Relaxed point defects in Ni2Pd (I4/mmm)

Each is one defect in a periodic cell, named by the atoms that it adds and removes. Nearby atoms may have rearranged, and its site needn't be the most stable one. Unless it was free, the lattice is the bulk crystal's, which may come from another functional.

One Ni vacancy (Ni33Pd17, net moment 30.6 μB), relaxed in r2SCAN:
50
Lattice="-3.9674 6.6124 -5.1993 -6.6124 -3.9674 -5.1993 -6.6124 -3.9674 5.1993" pbc="T T T"
Ni -11.859 1.344 -8.455
Ni -9.279 1.366 -8.455
Ni -13.27 -0.023 -7.054
Ni -7.912 -0.045 -7.054
Ni -10.548 -0.108 -7.046
Ni -7.827 2.677 -7.046
Pd -11.887 1.334 -5.327
Pd -9.268 1.338 -5.327
Pd -11.91 -1.322 -5.213
Pd -9.251 -1.331 -5.171
Pd -6.613 1.315 -5.213
Pd -6.604 3.974 -5.171
Pd -6.612 -3.967 -5.106
Pd -14.561 -1.32 -5.138
Pd -6.615 -1.336 -5.138
Ni -13.201 -2.656 -3.355
Ni -10.603 -2.634 -3.355
Ni -13.17 0.046 -3.387
Ni -5.279 0.023 -3.355
Ni -10.583 0.057 -3.407
Ni -7.981 0.055 -3.387
Ni -7.991 2.642 -3.407
Ni -5.301 2.621 -3.355
Ni -7.914 -2.688 -3.256
Ni -5.333 -2.666 -3.256
Ni -9.28 -1.277 -1.854
Ni -3.922 -1.3 -1.854
Ni -11.927 -4.005 -1.839
Ni -9.365 -4 -1.847
Ni -11.877 -1.284 -1.839
Ni -6.644 -1.215 -1.847
Ni -11.874 1.35 -1.808
Ni -6.65 1.348 -1.839
Ni -3.929 1.297 -1.839
Ni -9.285 1.351 -1.808
Pd -7.924 -2.66 -0.128
Pd -5.305 -2.656 -0.128
Pd -10.588 -5.297 0.028
Pd -10.58 -2.638 -0.014
Pd -7.942 0.009 0.028
Pd -5.282 0 -0.014
Pd -10.577 0.014 0.061
Pd -2.631 -0.003 0.061
Ni -9.201 -3.964 1.793
Ni -6.612 -3.967 1.756
Ni -9.212 -1.377 1.812
Ni -6.609 -1.379 1.793
Ni -4.022 -1.368 1.812
Ni -7.908 -2.673 3.391
Ni -5.318 -2.672 3.391

One Pd vacancy (Ni34Pd16, net moment 31.1 μB), relaxed in r2SCAN:
50
Lattice="-3.9674 6.6124 -5.1993 -6.6124 -3.9674 -5.1993 -6.6124 -3.9674 5.1993" pbc="T T T"
Ni -11.874 1.344 -8.554
Ni -9.279 1.351 -8.554
Ni -13.252 -0.015 -7.019
Ni -10.585 -0.011 -7.019
Ni -7.92 -0.027 -7.019
Ni -7.924 2.639 -7.019
Pd -6.625 -1.458 -5.199
Pd -14.683 -1.31 -5.199
Pd -11.942 -1.329 -5.199
Pd -9.263 -1.349 -5.199
Pd -11.918 1.322 -5.199
Pd -9.257 1.307 -5.199
Pd -6.606 1.282 -5.199
Pd -6.586 3.962 -5.199
Ni -7.914 -2.673 -3.355
Ni -5.318 -2.666 -3.355
Ni -13.241 -2.642 -3.362
Ni -10.564 -2.648 -3.362
Ni -13.252 -0.015 -3.38
Ni -10.585 -0.011 -3.38
Ni -7.92 -0.027 -3.38
Ni -5.293 -0.016 -3.362
Ni -7.924 2.639 -3.38
Ni -5.287 2.661 -3.362
Ni -11.905 -3.983 -1.837
Ni -9.268 -3.962 -1.819
Ni -6.612 -3.967 -1.814
Ni -11.9 -1.307 -1.837
Ni -9.273 -1.295 -1.82
Ni -6.607 -1.311 -1.819
Ni -3.94 -1.307 -1.82
Ni -11.874 1.344 -1.844
Ni -6.628 1.325 -1.837
Ni -3.952 1.32 -1.837
Ni -9.279 1.351 -1.844
Pd -10.606 -5.285 0
Pd -10.587 -2.605 0
Pd -7.935 -2.63 0
Pd -5.275 -2.645 0
Pd -7.929 0.026 0
Pd -5.25 0.007 0
Pd -2.51 -0.013 0
Pd -10.567 0.135 0
Ni -9.268 -3.962 1.819
Ni -6.612 -3.967 1.814
Ni -9.273 -1.295 1.82
Ni -6.607 -1.311 1.819
Ni -3.94 -1.307 1.82
Ni -7.914 -2.673 3.355
Ni -5.318 -2.666 3.355
